Relaxed structures from a DFT study of Co(acac)3 adsorbed on bare Cu(111)

They can include metastable forms and reference structures, such as a clean host or a free molecule. Learned potentials proposed many of the starting structures, and made any amorphous part.

A slab (C15CoCu108H21O6), relaxed in r2SCAN+rVV10 with the first 54 atoms held:
151
Lattice="13.0813 0 0 -6.5407 11.3288 0 0 0 30" pbc="T T F"
Cu 2.907 0 5
Cu 7.267 0 5
Cu 11.628 0 5
Cu 0.727 1.259 5
Cu 5.087 1.259 5
Cu 9.448 1.259 5
Cu -1.454 2.518 5
Cu 2.907 2.518 5
Cu 7.267 2.518 5
Cu 0.727 3.776 5
Cu 5.087 3.776 5
Cu 9.448 3.776 5
Cu -1.454 5.035 5
Cu 2.907 5.035 5
Cu 7.267 5.035 5
Cu -3.634 6.294 5
Cu 0.727 6.294 5
Cu 5.087 6.294 5
Cu -1.454 7.553 5
Cu 2.907 7.553 5
Cu 7.267 7.553 5
Cu -3.634 8.811 5
Cu 0.727 8.811 5
Cu 5.087 8.811 5
Cu -5.814 10.07 5
Cu -1.454 10.07 5
Cu 2.907 10.07 5
Cu 1.454 0 7.056
Cu 5.814 0 7.056
Cu 10.174 0 7.056
Cu -0.727 1.259 7.056
Cu 3.634 1.259 7.056
Cu 7.994 1.259 7.056
Cu 1.454 2.518 7.056
Cu 5.814 2.518 7.056
Cu 10.174 2.518 7.056
Cu -0.727 3.776 7.056
Cu 3.634 3.776 7.056
Cu 7.994 3.776 7.056
Cu -2.907 5.035 7.056
Cu 1.454 5.035 7.056
Cu 5.814 5.035 7.056
Cu -0.727 6.294 7.056
Cu 3.634 6.294 7.056
Cu 7.994 6.294 7.056
Cu -2.907 7.553 7.056
Cu 1.454 7.553 7.056
Cu 5.814 7.553 7.056
Cu -5.087 8.811 7.056
Cu -0.727 8.811 7.056
Cu 3.634 8.811 7.056
Cu -2.907 10.07 7.056
Cu 1.454 10.07 7.056
Cu 5.814 10.07 7.056
Cu 2.175 1.248 9.086
Cu 6.533 1.246 9.088
Cu 10.896 1.253 9.103
Cu -0.013 2.508 9.102
Cu 4.354 2.507 9.085
Cu 8.711 2.496 9.079
Cu 2.178 3.768 9.075
Cu 6.534 3.762 9.093
Cu 10.902 3.77 9.113
Cu -0.012 5.039 9.143
Cu 4.362 5.027 9.085
Cu 8.709 5.021 9.079
Cu -2.178 6.278 9.143
Cu 2.165 6.289 9.117
Cu 6.537 6.283 9.093
Cu -0.018 7.531 9.133
Cu 4.357 7.543 9.092
Cu 8.716 7.543 9.085
Cu -2.174 8.797 9.148
Cu 2.162 8.794 9.104
Cu 6.538 8.801 9.093
Cu -4.371 10.062 9.082
Cu -0.02 10.057 9.126
Cu 4.363 10.059 9.085
Cu -2.178 11.293 9.127
Cu 2.171 11.311 9.083
Cu 6.535 11.317 9.093
Cu 7.276 0.01 11.119
Cu 0.723 1.234 11.137
Cu 9.437 1.244 11.124
Cu 5.084 1.262 11.105
Cu 2.906 2.493 11.115
Cu 7.25 2.501 11.139
Cu 0.769 3.737 11.098
Cu 9.386 3.747 11.074
Cu 5.082 3.759 11.133
Cu 2.929 5.003 11.101
Cu 7.237 5.015 11.14
Cu 5.088 6.272 11.132
Cu 9.373 6.272 11.098
Cu 2.951 7.547 11.136
Cu 7.234 7.539 11.138
Cu -3.695 8.808 11.099
Cu 0.713 8.798 11.148
Cu 5.09 8.804 11.132
Cu 2.913 10.067 11.088
Cu 7.246 10.06 11.141
Cu -3.666 11.313 11.112
Cu 5.08 11.309 11.136
Cu 11.624 2.469 11.159
Cu -1.456 5 11.19
Cu 0.76 6.288 11.213
Cu -1.481 7.531 11.211
Cu -1.471 10.077 11.288
O -1.557 4.21 13.034
O -1.634 7.061 13.243
O -1.25 9.853 13.446
H 5.062 1.194 13.52
O 0.847 6.702 13.523
Co -0.17 8.285 13.49
H 2.114 4.548 13.619
H -3.687 8.7 13.645
H 3.496 0.415 13.674
O 1.259 9.461 13.743
H 3.239 11.039 13.749
H 9.472 2.534 13.818
C -2.49 4.329 13.886
C -2.705 6.836 13.939
C 2.05 6.656 13.97
C 2.426 9.101 14.105
C 4.442 0.591 14.198
H 3.648 5.232 14.227
C -3.136 5.542 14.217
C 2.857 7.772 14.208
C 2.561 5.287 14.288
C 10.118 3.062 14.535
H 3.871 7.595 14.54
C -3.489 7.995 14.462
H 4.388 9.907 14.504
C 3.348 10.225 14.471
C -1.418 10.621 14.469
H 10.973 2.412 14.726
H 9.062 5.458 14.837
H 8.643 7.672 14.887
H 4.256 1.158 15.108
H -2.917 8.535 15.219
H 2.249 5.04 15.308
H 9.554 3.236 15.45
O -0.25 8.1 15.464
H 3.054 10.614 15.451
C -1.044 10.311 15.773
C -0.519 9.08 16.211
H -1.241 11.062 16.525
C -0.282 8.865 17.681
H 0.761 8.582 17.833
H -0.892 8.027 18.022
H -0.513 9.747 18.275

A slab (C15CoCu108H21O6), relaxed in r2SCAN+rVV10 with the first 54 atoms held:
151
Lattice="13.0813 0 0 -6.5407 11.3288 0 0 0 30" pbc="T T F"
Cu 2.907 0 5
Cu 7.267 0 5
Cu 11.628 0 5
Cu 0.727 1.259 5
Cu 5.087 1.259 5
Cu 9.448 1.259 5
Cu -1.454 2.518 5
Cu 2.907 2.518 5
Cu 7.267 2.518 5
Cu 0.727 3.776 5
Cu 5.087 3.776 5
Cu 9.448 3.776 5
Cu -1.454 5.035 5
Cu 2.907 5.035 5
Cu 7.267 5.035 5
Cu -3.634 6.294 5
Cu 0.727 6.294 5
Cu 5.087 6.294 5
Cu -1.454 7.553 5
Cu 2.907 7.553 5
Cu 7.267 7.553 5
Cu -3.634 8.811 5
Cu 0.727 8.811 5
Cu 5.087 8.811 5
Cu -5.814 10.07 5
Cu -1.454 10.07 5
Cu 2.907 10.07 5
Cu 1.454 0 7.056
Cu 5.814 0 7.056
Cu 10.174 0 7.056
Cu -0.727 1.259 7.056
Cu 3.634 1.259 7.056
Cu 7.994 1.259 7.056
Cu 1.454 2.518 7.056
Cu 5.814 2.518 7.056
Cu 10.174 2.518 7.056
Cu -0.727 3.776 7.056
Cu 3.634 3.776 7.056
Cu 7.994 3.776 7.056
Cu -2.907 5.035 7.056
Cu 1.454 5.035 7.056
Cu 5.814 5.035 7.056
Cu -0.727 6.294 7.056
Cu 3.634 6.294 7.056
Cu 7.994 6.294 7.056
Cu -2.907 7.553 7.056
Cu 1.454 7.553 7.056
Cu 5.814 7.553 7.056
Cu -5.087 8.811 7.056
Cu -0.727 8.811 7.056
Cu 3.634 8.811 7.056
Cu -2.907 10.07 7.056
Cu 1.454 10.07 7.056
Cu 5.814 10.07 7.056
Cu 8.723 0.003 9.12
Cu 2.167 1.249 9.1
Cu 6.54 1.243 9.088
Cu -0.022 2.508 9.127
Cu 4.356 2.506 9.092
Cu 8.731 2.494 9.121
Cu 10.897 3.75 9.119
Cu 2.165 3.751 9.117
Cu 6.538 3.773 9.082
Cu 0.001 5.006 9.111
Cu 4.357 5.022 9.085
Cu 8.712 5.028 9.089
Cu -2.191 6.287 9.084
Cu 2.169 6.278 9.081
Cu 6.532 6.287 9.092
Cu -0.012 7.536 9.089
Cu 4.349 7.539 9.085
Cu 8.712 7.543 9.091
Cu -2.186 8.8 9.093
Cu 2.172 8.796 9.081
Cu 6.536 8.799 9.091
Cu -4.369 10.06 9.087
Cu -0.001 10.053 9.093
Cu 4.37 10.077 9.125
Cu -2.181 11.316 9.084
Cu 6.522 11.317 9.125
Cu 10.893 1.235 9.192
Cu 0.727 1.249 11.136
Cu 5.083 1.231 11.123
Cu 2.944 2.491 11.142
Cu 7.214 2.522 11.086
Cu 5.081 3.772 11.127
Cu 9.407 3.815 11.117
Cu 2.914 5.031 11.1
Cu 7.247 5.031 11.137
Cu -1.462 5.072 11.097
Cu 0.723 6.287 11.125
Cu 5.08 6.272 11.134
Cu 9.435 6.299 11.132
Cu -1.46 7.548 11.138
Cu 2.895 7.522 11.114
Cu 7.263 7.526 11.141
Cu -3.633 8.787 11.132
Cu 0.714 8.783 11.134
Cu 5.093 8.754 11.107
Cu -1.464 10.045 11.133
Cu 2.889 10.016 11.089
Cu 7.291 10.018 11.122
Cu -3.627 11.296 11.092
Cu 0.686 11.288 11.127
Cu 9.402 1.24 11.237
Cu -1.463 2.534 11.209
Cu 0.736 3.767 11.203
Cu 5.106 11.264 11.283
O 8.923 1.224 13.197
O 11.355 2.599 13.238
O 11.915 0.107 13.392
Co -0.074 1.673 13.504
H 3.057 10.063 13.458
O 0.896 3.272 13.563
H -1.103 5.18 13.637
H 2.129 5.453 13.644
H 4.459 8.993 13.572
H 6.459 2.171 13.726
O 1.354 0.515 13.803
C 8.569 2.205 13.914
C 10.717 3.493 13.929
H -3.313 10.214 13.946
C 2.113 3.338 13.97
C 2.528 0.896 14.105
C 3.885 9.753 14.113
H 4.517 0.082 14.233
C 2.947 2.236 14.164
C 9.353 3.357 14.174
H 3.691 4.79 14.194
C 2.608 4.713 14.291
C 4.744 10.937 14.4
C 7.202 2.117 14.535
H 3.968 2.429 14.464
C -1.614 4.666 14.462
C -3.052 11.134 14.47
H 8.881 4.152 14.735
H 7.087 1.137 15.004
H -2.274 5.369 14.968
H 3.466 9.318 15.018
H -0.831 4.32 15.14
H 7.004 2.908 15.256
H 2.329 4.943 15.325
O -0.243 1.911 15.457
H -3.124 10.946 15.546
C 11.352 0.081 15.707
C 12.099 1.177 16.168
H 4.227 10.872 16.44
C 12.014 1.557 17.622
H 11.408 2.462 17.71
H -0.072 1.797 17.994
H 11.566 0.775 18.231

A slab (C15CoCu108H21O6, net moment 0.7 μB), relaxed in r2SCAN+rVV10 with the first 54 atoms held:
151
Lattice="13.0813 0 0 -6.5407 11.3288 0 0 0 30" pbc="T T F"
Cu 2.907 0 5
Cu 7.267 0 5
Cu 11.628 0 5
Cu 0.727 1.259 5
Cu 5.087 1.259 5
Cu 9.448 1.259 5
Cu -1.454 2.518 5
Cu 2.907 2.518 5
Cu 7.267 2.518 5
Cu 0.727 3.776 5
Cu 5.087 3.776 5
Cu 9.448 3.776 5
Cu -1.454 5.035 5
Cu 2.907 5.035 5
Cu 7.267 5.035 5
Cu -3.634 6.294 5
Cu 0.727 6.294 5
Cu 5.087 6.294 5
Cu -1.454 7.553 5
Cu 2.907 7.553 5
Cu 7.267 7.553 5
Cu -3.634 8.811 5
Cu 0.727 8.811 5
Cu 5.087 8.811 5
Cu -5.814 10.07 5
Cu -1.454 10.07 5
Cu 2.907 10.07 5
Cu 1.454 0 7.056
Cu 5.814 0 7.056
Cu 10.174 0 7.056
Cu -0.727 1.259 7.056
Cu 3.634 1.259 7.056
Cu 7.994 1.259 7.056
Cu 1.454 2.518 7.056
Cu 5.814 2.518 7.056
Cu 10.174 2.518 7.056
Cu -0.727 3.776 7.056
Cu 3.634 3.776 7.056
Cu 7.994 3.776 7.056
Cu -2.907 5.035 7.056
Cu 1.454 5.035 7.056
Cu 5.814 5.035 7.056
Cu -0.727 6.294 7.056
Cu 3.634 6.294 7.056
Cu 7.994 6.294 7.056
Cu -2.907 7.553 7.056
Cu 1.454 7.553 7.056
Cu 5.814 7.553 7.056
Cu -5.087 8.811 7.056
Cu -0.727 8.811 7.056
Cu 3.634 8.811 7.056
Cu -2.907 10.07 7.056
Cu 1.454 10.07 7.056
Cu 5.814 10.07 7.056
Cu 8.722 0.002 9.12
Cu 2.171 1.249 9.096
Cu 6.539 1.242 9.088
Cu -0.025 2.508 9.132
Cu 4.356 2.507 9.091
Cu 8.73 2.494 9.121
Cu 2.163 3.752 9.119
Cu 6.536 3.773 9.081
Cu 10.893 3.752 9.116
Cu 0 5.007 9.111
Cu 4.354 5.023 9.085
Cu 8.71 5.029 9.089
Cu -2.192 6.287 9.084
Cu 2.168 6.278 9.081
Cu 6.531 6.287 9.092
Cu -0.013 7.536 9.089
Cu 4.349 7.539 9.086
Cu 8.71 7.544 9.091
Cu -2.188 8.8 9.092
Cu 2.17 8.796 9.081
Cu 6.535 8.799 9.091
Cu -4.37 10.059 9.088
Cu -0.003 10.054 9.093
Cu 4.367 10.076 9.125
Cu -2.181 11.315 9.085
Cu 6.518 11.315 9.125
Cu 10.891 1.234 9.195
Cu 0.735 1.24 11.115
Cu 5.079 1.232 11.123
Cu 2.939 2.492 11.142
Cu 7.211 2.523 11.084
Cu 5.077 3.771 11.128
Cu 9.399 3.817 11.116
Cu 2.911 5.03 11.102
Cu 7.241 5.033 11.136
Cu -1.464 5.072 11.097
Cu 0.721 6.288 11.124
Cu 5.077 6.272 11.134
Cu 9.432 6.3 11.13
Cu -1.462 7.548 11.137
Cu 2.893 7.521 11.112
Cu 7.261 7.527 11.14
Cu -3.635 8.787 11.132
Cu 0.711 8.783 11.133
Cu 5.091 8.754 11.108
Cu -1.466 10.045 11.134
Cu 2.887 10.015 11.09
Cu 7.287 10.019 11.125
Cu -3.628 11.296 11.096
Cu 0.683 11.288 11.129
Cu 9.399 1.238 11.235
Cu 11.608 2.537 11.204
Cu 0.731 3.766 11.21
Cu 5.104 11.266 11.289
O 8.875 1.201 13.18
O 11.298 2.611 13.229
O 11.889 0.106 13.402
H 3.041 10.033 13.442
Co -0.112 1.69 13.53
O 0.855 3.303 13.569
H -1.177 5.184 13.641
H 2.092 5.492 13.623
H 4.457 8.983 13.573
H 6.404 2.057 13.74
O 1.344 0.548 13.824
C 8.513 2.174 13.904
C 10.64 3.494 13.913
H -3.281 10.283 13.934
C 2.068 3.383 13.988
C 2.512 0.944 14.13
C 3.866 9.736 14.105
C 2.91 2.291 14.199
C 9.278 3.339 14.158
H 3.633 4.845 14.246
H 4.517 0.169 14.28
C 2.548 4.766 14.301
C 4.706 10.933 14.403
C 7.156 2.055 14.542
H 3.927 2.496 14.506
C -1.706 4.673 14.456
C -3.05 11.195 14.486
H 8.796 4.125 14.724
H -2.376 5.375 14.948
H 7.083 1.087 15.041
H 3.441 9.295 15.005
H 6.937 2.859 15.242
H -0.937 4.325 15.15
H 2.226 5.016 15.318
O -0.329 1.93 15.506
H -3.143 10.976 15.555
C 11.28 0.083 15.708
C 12.002 1.19 16.194
H 4.143 10.867 16.426
C 11.871 1.557 17.648
H 11.357 2.519 17.721
H -0.217 1.691 18.077
H 11.317 0.817 18.221

The free adsorbate (C15CoH21O6), relaxed in r2SCAN+rVV10:
43
C15CoH21O6
Co 0.789 -0.27 -0.812
C -0.369 -0.353 3.066
C -0.245 -0.791 1.636
O 0.645 -0.118 0.987
C -1.033 -1.809 1.136
C -0.919 -2.319 -0.173
C -1.769 -3.466 -0.607
O -0.105 -1.87 -1.027
H -0.746 0.672 3.09
H -1.043 -0.998 3.623
H 0.614 -0.35 3.537
H -1.757 -2.263 1.796
H -2.049 -4.1 0.231
H -1.256 -4.044 -1.372
H -2.674 -3.032 -1.043
C 3.365 2.961 -0.837
C 2.922 1.532 -0.755
O 1.686 1.344 -1.007
C 3.837 0.523 -0.453
C 3.518 -0.835 -0.533
C 4.585 -1.875 -0.375
O 2.354 -1.293 -0.768
H 3.134 3.353 -1.829
H 2.794 3.554 -0.12
H 4.428 3.075 -0.64
H 4.859 0.801 -0.243
H 5.564 -1.437 -0.199
H 4.62 -2.493 -1.274
H 4.323 -2.534 0.454
C -0.766 2.616 0.036
C -1.506 1.43 -0.522
O -0.849 0.514 -1.158
C -2.877 1.366 -0.398
C -3.724 0.25 -0.756
C -5.213 0.484 -0.549
O -3.334 -0.837 -1.176
H -0.006 2.283 0.744
H -1.447 3.305 0.532
H -0.239 3.134 -0.767
H -3.371 2.234 0.023
H -5.561 1.28 -1.211
H -5.419 0.808 0.474
H -5.761 -0.43 -0.763

A slab (C15CoCu108H21O6), relaxed in rev-vdW-DF2 with the first 54 atoms held:
151
Lattice="13.2553 0 0 -6.6277 11.4794 0 0 0 30.399" pbc="T T F"
Cu 2.946 0 5.066
Cu 7.364 0 5.066
Cu 11.783 0 5.066
Cu 0.737 1.276 5.066
Cu 5.155 1.276 5.066
Cu 9.574 1.276 5.066
Cu -1.473 2.551 5.066
Cu 2.946 2.551 5.066
Cu 7.364 2.551 5.066
Cu 0.737 3.826 5.066
Cu 5.155 3.826 5.066
Cu 9.574 3.826 5.066
Cu -1.473 5.102 5.066
Cu 2.946 5.102 5.066
Cu 7.364 5.102 5.066
Cu -3.682 6.378 5.066
Cu 0.737 6.378 5.066
Cu 5.155 6.378 5.066
Cu -1.473 7.654 5.066
Cu 2.946 7.654 5.066
Cu 7.364 7.654 5.066
Cu -3.682 8.928 5.066
Cu 0.737 8.928 5.066
Cu 5.155 8.928 5.066
Cu -5.891 10.204 5.066
Cu -1.473 10.204 5.066
Cu 2.946 10.204 5.066
Cu 1.473 0 7.15
Cu 5.891 0 7.15
Cu 10.309 0 7.15
Cu -0.737 1.276 7.15
Cu 3.682 1.276 7.15
Cu 8.1 1.276 7.15
Cu 1.473 2.551 7.15
Cu 5.891 2.551 7.15
Cu 10.309 2.551 7.15
Cu -0.737 3.826 7.15
Cu 3.682 3.826 7.15
Cu 8.1 3.826 7.15
Cu -2.946 5.102 7.15
Cu 1.473 5.102 7.15
Cu 5.891 5.102 7.15
Cu -0.737 6.378 7.15
Cu 3.682 6.378 7.15
Cu 8.1 6.378 7.15
Cu -2.946 7.654 7.15
Cu 1.473 7.654 7.15
Cu 5.891 7.654 7.15
Cu -5.155 8.928 7.15
Cu -0.737 8.928 7.15
Cu 3.682 8.928 7.15
Cu -2.946 10.204 7.15
Cu 1.473 10.204 7.15
Cu 5.891 10.204 7.15
Cu 8.836 0 9.24
Cu 2.187 1.262 9.221
Cu 6.622 1.255 9.206
Cu -0.028 2.534 9.249
Cu 4.41 2.535 9.21
Cu 8.843 2.522 9.24
Cu 2.19 3.797 9.23
Cu 6.62 3.82 9.2
Cu 11.039 3.793 9.239
Cu -0.004 5.07 9.226
Cu 4.411 5.085 9.204
Cu 8.825 5.091 9.207
Cu -2.224 6.366 9.202
Cu 2.194 6.358 9.2
Cu 6.616 6.367 9.213
Cu -0.015 7.632 9.21
Cu 4.404 7.635 9.204
Cu 8.824 7.639 9.211
Cu -2.219 8.913 9.212
Cu 2.197 8.909 9.199
Cu 6.621 8.913 9.21
Cu -4.43 10.19 9.206
Cu -0.005 10.183 9.212
Cu 4.426 10.209 9.243
Cu -2.214 11.463 9.203
Cu 11.034 1.247 9.318
Cu 6.605 11.467 9.251
Cu 7.304 2.549 11.23
Cu -1.487 5.13 11.243
Cu 2.943 5.087 11.246
Cu 2.921 10.142 11.231
Cu -3.683 11.444 11.242
Cu 5.141 1.244 11.275
Cu 0.729 1.263 11.306
Cu 2.97 2.519 11.285
Cu 0.737 3.813 11.336
Cu 5.139 3.812 11.279
Cu 9.525 3.857 11.261
Cu 7.337 5.09 11.287
Cu 5.141 6.347 11.284
Cu 0.726 6.362 11.276
Cu 9.554 6.374 11.283
Cu -1.486 7.64 11.287
Cu 2.927 7.614 11.263
Cu 7.353 7.619 11.292
Cu -3.687 8.898 11.283
Cu 0.718 8.894 11.284
Cu 5.155 8.864 11.252
Cu 7.383 10.146 11.271
Cu -1.491 10.173 11.283
Cu 0.688 11.433 11.274
Cu 9.524 1.25 11.391
Cu 11.766 2.561 11.365
Cu 5.167 11.404 11.435
O 9.037 1.201 13.368
O 11.494 2.59 13.419
O 12.086 0.099 13.579
Co -0.084 1.68 13.705
H 3.154 10.152 13.651
O 0.877 3.287 13.783
H -1.17 5.202 13.837
H 2.153 5.474 13.816
H 4.586 9.099 13.757
O 1.346 0.521 14.027
H 6.566 2.117 13.973
C 8.694 2.175 14.113
C 10.848 3.481 14.122
H -3.355 10.393 14.135
C 2.094 3.359 14.211
C 3.997 9.855 14.304
C 2.52 0.912 14.357
C 2.93 2.257 14.43
C 9.48 3.331 14.373
C 2.577 4.747 14.525
H 3.673 4.813 14.506
H 4.522 0.119 14.589
C 4.841 11.058 14.595
H 3.953 2.457 14.749
C -1.665 4.663 14.666
C -3.15 11.292 14.733
C 7.337 2.068 14.766
H 9.006 4.124 14.952
H 7.244 1.079 15.241
H -2.337 5.353 15.191
H 3.589 9.407 15.218
H -0.864 4.321 15.338
H 7.146 2.859 15.502
H 2.222 5.02 15.534
O -0.279 1.923 15.679
H -3.3 11.034 15.795
C 11.529 0.046 15.91
C 12.249 1.161 16.386
H 4.326 10.964 16.644
C 12.158 1.525 17.849
H 11.636 2.49 17.945
H -0.086 1.66 18.258
H 11.621 0.77 18.436

A slab (C15CoCu108H21O6, net moment 0.7 μB), relaxed in vdW-DF2 with the first 54 atoms held:
151
Lattice="13.7917 0 0 -6.8958 11.9439 0 0 0 31.629" pbc="T T F"
Cu 3.065 0 5.271
Cu 7.662 0 5.271
Cu 12.259 0 5.271
Cu 0.766 1.327 5.271
Cu 5.363 1.327 5.271
Cu 9.961 1.327 5.271
Cu -1.533 2.655 5.271
Cu 3.065 2.655 5.271
Cu 7.662 2.655 5.271
Cu 0.767 3.981 5.271
Cu 5.363 3.981 5.271
Cu 9.961 3.981 5.271
Cu -1.533 5.308 5.271
Cu 3.065 5.308 5.271
Cu 7.662 5.308 5.271
Cu -3.831 6.636 5.271
Cu 0.766 6.636 5.271
Cu 5.363 6.636 5.271
Cu -1.533 7.963 5.271
Cu 3.065 7.963 5.271
Cu 7.662 7.963 5.271
Cu -3.831 9.289 5.271
Cu 0.767 9.289 5.271
Cu 5.363 9.289 5.271
Cu -6.13 10.617 5.271
Cu -1.533 10.617 5.271
Cu 3.065 10.617 5.271
Cu 1.533 0 7.439
Cu 6.13 0 7.439
Cu 10.726 0 7.439
Cu -0.766 1.327 7.439
Cu 3.831 1.327 7.439
Cu 8.428 1.327 7.439
Cu 1.533 2.655 7.439
Cu 6.13 2.655 7.439
Cu 10.726 2.655 7.439
Cu -0.766 3.981 7.439
Cu 3.831 3.981 7.439
Cu 8.428 3.981 7.439
Cu -3.065 5.308 7.439
Cu 1.533 5.308 7.439
Cu 6.13 5.308 7.439
Cu -0.767 6.636 7.439
Cu 3.831 6.636 7.439
Cu 8.428 6.636 7.439
Cu -3.065 7.963 7.439
Cu 1.533 7.963 7.439
Cu 6.13 7.963 7.439
Cu -5.363 9.289 7.439
Cu -0.767 9.289 7.439
Cu 3.831 9.289 7.439
Cu -3.065 10.617 7.439
Cu 1.533 10.617 7.439
Cu 6.13 10.617 7.439
Cu 2.267 1.301 9.584
Cu 6.885 1.296 9.575
Cu -0.041 2.618 9.633
Cu 4.588 2.627 9.574
Cu 9.199 2.606 9.619
Cu 2.278 3.945 9.582
Cu 11.486 3.929 9.617
Cu 6.884 3.964 9.568
Cu -0.013 5.272 9.586
Cu 4.585 5.28 9.576
Cu 9.177 5.288 9.57
Cu -2.32 6.612 9.573
Cu 2.278 6.606 9.572
Cu 6.88 6.614 9.583
Cu -0.02 7.932 9.582
Cu 4.577 7.933 9.571
Cu 9.178 7.938 9.583
Cu -2.313 9.264 9.583
Cu 2.28 9.259 9.566
Cu 6.885 9.265 9.578
Cu -4.613 10.592 9.575
Cu -0.01 10.584 9.577
Cu 4.598 10.613 9.61
Cu -2.31 11.918 9.576
Cu 2.298 11.94 9.62
Cu 6.868 11.923 9.626
Cu 11.476 1.293 9.726
Cu 5.337 1.282 11.743
Cu 3.074 2.607 11.711
Cu 7.586 2.638 11.69
Cu 5.335 3.948 11.744
Cu 0.776 3.966 11.747
Cu 9.898 4.006 11.703
Cu -1.55 5.325 11.704
Cu 3.055 5.277 11.714
Cu 7.624 5.279 11.749
Cu 0.749 6.606 11.743
Cu 5.341 6.585 11.746
Cu 9.934 6.615 11.748
Cu 3.038 7.904 11.727
Cu -3.842 9.242 11.746
Cu 0.74 9.241 11.746
Cu 5.358 9.198 11.703
Cu 3.032 10.529 11.682
Cu 7.68 10.539 11.732
Cu -1.561 10.57 11.746
Cu -3.84 11.895 11.706
Cu 0.699 11.88 11.721
Cu 0.763 1.292 11.782
Cu -1.554 7.935 11.751
Cu 7.646 7.91 11.753
Cu 9.912 1.283 11.876
Cu 12.234 2.662 11.862
Cu 5.384 11.828 11.881
O 9.597 1.194 13.945
O 12.141 2.615 14.016
H 3.468 10.483 14.332
O 5.781 11.935 14.293
H 4.903 9.453 14.4
Co 0.031 1.583 14.468
H 2.58 5.278 14.46
O 1.082 3.186 14.562
H -1.12 5.196 14.576
H -3.144 10.946 14.643
O 1.488 0.382 14.812
H 7.163 2.099 14.77
C 9.309 2.103 14.79
C 11.471 3.432 14.801
C 2.282 3.225 15.043
C 4.31 10.178 14.963
C 10.125 3.23 15.116
C 2.656 0.761 15.207
C 3.07 2.101 15.345
C 2.822 4.621 15.299
C 5.151 11.395 15.294
C -1.585 4.622 15.384
C 7.968 1.956 15.503
H 3.9 4.619 15.457
C -3.281 11.573 15.529
H 4.072 2.278 15.712
H 9.678 3.961 15.778
H 4.587 -0.001 15.855
H 7.877 0.936 15.885
H -2.255 5.271 15.947
H 3.917 9.701 15.86
H -0.778 4.274 16.032
H 2.332 5.032 16.188
H 7.836 2.669 16.317
H -3.713 10.942 16.31
O -0.304 1.817 16.481
C 5.176 11.837 16.626
C 12.753 1.016 17.15
H 4.598 11.254 17.329
C 12.609 1.347 18.631
H 12.096 2.307 18.733
H -0.193 1.458 19.077
H 12.049 0.587 19.175

The free adsorbate (C15CoH21O6), relaxed in rev-vdW-DF2:
43
C15CoH21O6
Co 0 -0.001 0.001
C -0.137 -3.614 -2.051
C 0.43 -2.443 -1.29
O -0.435 -1.562 -0.961
C 1.801 -2.394 -1.001
C 2.428 -1.355 -0.296
C 3.913 -1.404 -0.046
O 1.849 -0.32 0.178
H -0.652 -3.25 -2.952
H 0.638 -4.333 -2.34
H -0.89 -4.12 -1.429
H 2.422 -3.218 -1.346
H 4.368 -2.319 -0.441
H 4.106 -1.337 1.034
H 4.389 -0.53 -0.515
C 0.562 3.258 2.521
C 0.287 1.842 2.084
O 0.305 1.67 0.818
C 0.044 0.847 3.043
C -0.217 -0.498 2.743
C -0.47 -1.482 3.857
O -0.269 -1.006 1.573
H -0.165 3.935 2.049
H 0.51 3.371 3.61
H 1.56 3.558 2.172
H 0.059 1.14 4.091
H -0.387 -1.016 4.846
H 0.248 -2.312 3.783
H -1.475 -1.911 3.74
C -3.922 1.211 -0.656
C -2.444 1.026 -0.886
O -1.846 0.379 0.038
C -1.845 1.546 -2.043
C -0.483 1.427 -2.354
C 0.055 2.031 -3.626
O 0.397 0.835 -1.642
H -4.405 0.225 -0.587
H -4.395 1.791 -1.456
H -4.082 1.718 0.307
H -2.481 2.079 -2.747
H -0.733 2.504 -4.223
H 0.547 1.251 -4.223
H 0.82 2.78 -3.376

The free adsorbate (C15CoH21O6), relaxed in vdW-DF2:
43
C15CoH21O6
Co 0 -0.001 0
C -0.108 -3.682 -2.065
C 0.454 -2.491 -1.305
O -0.425 -1.611 -0.982
C 1.829 -2.43 -1.015
C 2.466 -1.39 -0.315
C 3.967 -1.447 -0.076
O 1.896 -0.345 0.167
H -0.614 -3.332 -2.967
H 0.67 -4.393 -2.341
H -0.854 -4.185 -1.447
H 2.445 -3.249 -1.358
H 4.409 -2.358 -0.476
H 4.166 -1.388 0.996
H 4.438 -0.58 -0.543
C 0.578 3.286 2.587
C 0.294 1.862 2.132
O 0.314 1.703 0.858
C 0.044 0.86 3.087
C -0.223 -0.49 2.796
C -0.484 -1.471 3.928
O -0.277 -1.013 1.624
H -0.143 3.964 2.127
H 0.528 3.385 3.67
H 1.57 3.583 2.241
H 0.058 1.15 4.127
H -0.406 -0.996 4.905
H 0.23 -2.294 3.867
H -1.483 -1.897 3.813
C -3.976 1.233 -0.701
C -2.483 1.047 -0.919
O -1.892 0.395 0.017
C -1.873 1.571 -2.072
C -0.507 1.46 -2.39
C 0.024 2.083 -3.672
O 0.386 0.865 -1.685
H -4.456 0.254 -0.636
H -4.437 1.807 -1.503
H -4.144 1.741 0.251
H -2.504 2.101 -2.771
H -0.766 2.556 -4.253
H 0.508 1.313 -4.277
H 0.784 2.826 -3.423
